Relaxed structures: InSe

The amount of Sc in InSe was varied, by putting it in place of one In atom in cells of 54, 32 and 16 atoms. In each cell the atoms and the lattice relaxed.

InSe (Fm-3m), relaxed in LAK (VASP):
{"group": "Fm-3m", "cell": {"a": 5.994}, "sites": [["In", "4a", 0, 0, 0], ["Se", "4b", 0, 0, 0.5]]}

Sc substituting for In in InSe (Fm-3m), 3.7% Sc, relaxed in r2SCAN (our DFT code):
{"group": "Fm-3m", "cell": {"a": 17.609}, "sites": [["In", "24e", 0, 0, 0.3349], ["In", "32f", 0.1663, 0.1663, 0.3337], ["In", "48h", 0, 0.1667, 0.1667], ["Sc", "4a", 0, 0, 0], ["Se", "4b", 0, 0, 0.5], ["Se", "24e", 0, 0, 0.1557], ["Se", "32f", 0.1654, 0.1654, 0.1654], ["Se", "48i", 0, 0.1697, 0.3303]]}

Sc substituting for In in InSe (Fm-3m), 3.7% Sc, relaxed in PBEsol (our DFT code):
{"group": "Fm-3m", "cell": {"a": 17.438}, "sites": [["In", "24e", 0, 0, 0.3345], ["In", "32f", 0.1664, 0.1664, 0.3336], ["In", "48h", 0, 0.1666, 0.1666], ["Sc", "4a", 0, 0, 0], ["Se", "4b", 0, 0, 0.5], ["Se", "24e", 0, 0, 0.156], ["Se", "32f", 0.1665, 0.1665, 0.1665], ["Se", "48i", 0, 0.1684, 0.3316]]}

Sc substituting for In in InSe (Fm-3m), 3.7% Sc, relaxed in HSE06 (our DFT code):
{"group": "Fm-3m", "cell": {"a": 17.645}, "sites": [["In", "24e", 0, 0, 0.3353], ["In", "32f", 0.1659, 0.1659, 0.3341], ["In", "48h", 0, 0.1665, 0.1665], ["Sc", "4a", 0, 0, 0], ["Se", "4b", 0, 0, 0.5], ["Se", "24e", 0, 0, 0.1546], ["Se", "32f", 0.1613, 0.1613, 0.1613], ["Se", "48i", 0, 0.1734, 0.3266]]}

Sc substituting for In in InSe (Fm-3m), 3.7% Sc, relaxed in LDA (CP2K):
{"group": "Fm-3m", "cell": {"a": 17.298}, "sites": [["In", "24e", 0, 0, 0.3344], ["In", "32f", 0.1664, 0.1664, 0.3336], ["In", "48h", 0, 0.1667, 0.1667], ["Sc", "4a", 0, 0, 0], ["Se", "4b", 0, 0, 0.5], ["Se", "24e", 0, 0, 0.1564], ["Se", "32f", 0.1667, 0.1667, 0.1667], ["Se", "48i", 0, 0.1681, 0.3319]]}

Sc substituting for In in InSe (Fm-3m), 6.25% Sc, relaxed in r2SCAN (our DFT code):
{"group": "Im-3m", "cell": {"a": 11.736}, "sites": [["In", "6b", 0, 0, 0.5], ["In", "24h", 0, 0.25, 0.25], ["Sc", "2a", 0, 0, 0], ["Se", "8c", 0.25, 0.25, 0.25], ["Se", "12d", 0, 0.25, 0.5], ["Se", "12e", 0, 0, 0.2353]]}

Sc substituting for In in InSe (Fm-3m), 6.25% Sc, relaxed in PBEsol (our DFT code):
{"group": "Im-3m", "cell": {"a": 11.623}, "sites": [["In", "6b", 0, 0, 0.5], ["In", "24h", 0, 0.25, 0.25], ["Sc", "2a", 0, 0, 0], ["Se", "8c", 0.25, 0.25, 0.25], ["Se", "12d", 0, 0.25, 0.5], ["Se", "12e", 0, 0, 0.2355]]}

Sc substituting for In in InSe (Fm-3m), 6.25% Sc, relaxed in HSE06 (our DFT code):
{"group": "Im-3m", "cell": {"a": 11.732}, "sites": [["In", "6b", 0, 0, 0.5], ["In", "24h", 0, 0.25, 0.25], ["Sc", "2a", 0, 0, 0], ["Se", "8c", 0.25, 0.25, 0.25], ["Se", "12d", 0, 0.25, 0.5], ["Se", "12e", 0, 0, 0.2347]]}

Sc substituting for In in InSe (Fm-3m), 6.25% Sc, relaxed in LDA (CP2K):
{"group": "Im-3m", "cell": {"a": 11.526}, "sites": [["In", "6b", 0, 0, 0.5], ["In", "24h", 0, 0.25, 0.25], ["Sc", "2a", 0, 0, 0], ["Se", "8c", 0.25, 0.25, 0.25], ["Se", "12d", 0, 0.25, 0.5], ["Se", "12e", 0, 0, 0.236]]}

Sc substituting for In in InSe (Fm-3m), 12.5% Sc, relaxed in r2SCAN (our DFT code):
{"group": "Fm-3m", "cell": {"a": 11.752}, "sites": [["In", "4b", 0, 0, 0.5], ["In", "24d", 0, 0.25, 0.25], ["Sc", "4a", 0, 0, 0], ["Se", "8c", 0.25, 0.25, 0.25], ["Se", "24e", 0, 0, 0.2343]]}

Sc substituting for In in InSe (Fm-3m), 12.5% Sc, relaxed in PBEsol (our DFT code):
{"group": "Fm-3m", "cell": {"a": 11.633}, "sites": [["In", "4b", 0, 0, 0.5], ["In", "24d", 0, 0.25, 0.25], ["Sc", "4a", 0, 0, 0], ["Se", "8c", 0.25, 0.25, 0.25], ["Se", "24e", 0, 0, 0.2346]]}

Sc substituting for In in InSe (Fm-3m), 12.5% Sc, relaxed in LDA (Quantum ESPRESSO):
{"group": "Fm-3m", "cell": {"a": 11.503}, "sites": [["In", "4b", 0, 0, 0.5], ["In", "24d", 0, 0.25, 0.25], ["Sc", "4a", 0, 0, 0], ["Se", "8c", 0.25, 0.25, 0.25], ["Se", "24e", 0, 0, 0.2349]]}

Sc substituting for In in InSe (Fm-3m), 12.5% Sc, relaxed in LAK (VASP):
{"group": "Fm-3m", "cell": {"a": 12.018}, "sites": [["In", "4b", 0, 0, 0.5], ["In", "24d", 0, 0.25, 0.25], ["Sc", "4a", 0, 0, 0], ["Se", "8c", 0.25, 0.25, 0.25], ["Se", "24e", 0, 0, 0.2319]]}

Sc substituting for In in InSe (Fm-3m), 12.5% Sc, relaxed in HSE06 (our DFT code):
{"group": "Fm-3m", "cell": {"a": 11.753}, "sites": [["In", "4b", 0, 0, 0.5], ["In", "24d", 0, 0.25, 0.25], ["Sc", "4a", 0, 0, 0], ["Se", "8c", 0.25, 0.25, 0.25], ["Se", "24e", 0, 0, 0.2338]]}
